Relaxed crystal structures

CoCr2Se4 (Fd-3m), relaxed in r2SCAN:
{"group": "Fd-3m", "origin": 2, "cell": {"a": 10.451}, "sites": [["Co", "8a", 0.125, 0.125, 0.125], ["Cr", "16d", 0.5, 0.5, 0.5], ["Se", "32e", 0.2581, 0.2581, 0.2581]]}

CaCr2Se4 (Imma), relaxed in r2SCAN:
{"group": "Imma", "cell": {"a": 7.612, "b": 7.761, "c": 10.688}, "sites": [["Ca", "4b", 0, 0, 0.5], ["Cr", "4a", 0, 0, 0], ["Cr", "4d", 0.25, 0.25, 0.75], ["Se", "8h", 0, 0.9755, 0.2367], ["Se", "8i", 0.2223, 0.25, 0.9918]]}

Al2CrSe4 (I-4), relaxed in r2SCAN:
{"group": "I-4", "cell": {"a": 5.965, "c": 9.976}, "sites": [["Cr", "2a", 0, 0, 0], ["Al", "2b", 0, 0, 0.5], ["Al", "2c", 0, 0.5, 0.25], ["Se", "8g", 0.2562, 0.2658, 0.1285]]}

NiCr2Se4 (C2/m), relaxed in r2SCAN:
{"group": "C2/m", "cell": {"a": 13.062, "b": 3.667, "c": 6.322, "beta": 118.22}, "sites": [["Ni", "2a", 0, 0, 0], ["Cr", "4i", 0.261, 0, 0.2724], ["Se", "4i", 0.1233, 0, 0.4485], ["Se", "4i", 0.3695, 0, 0.0267]]}
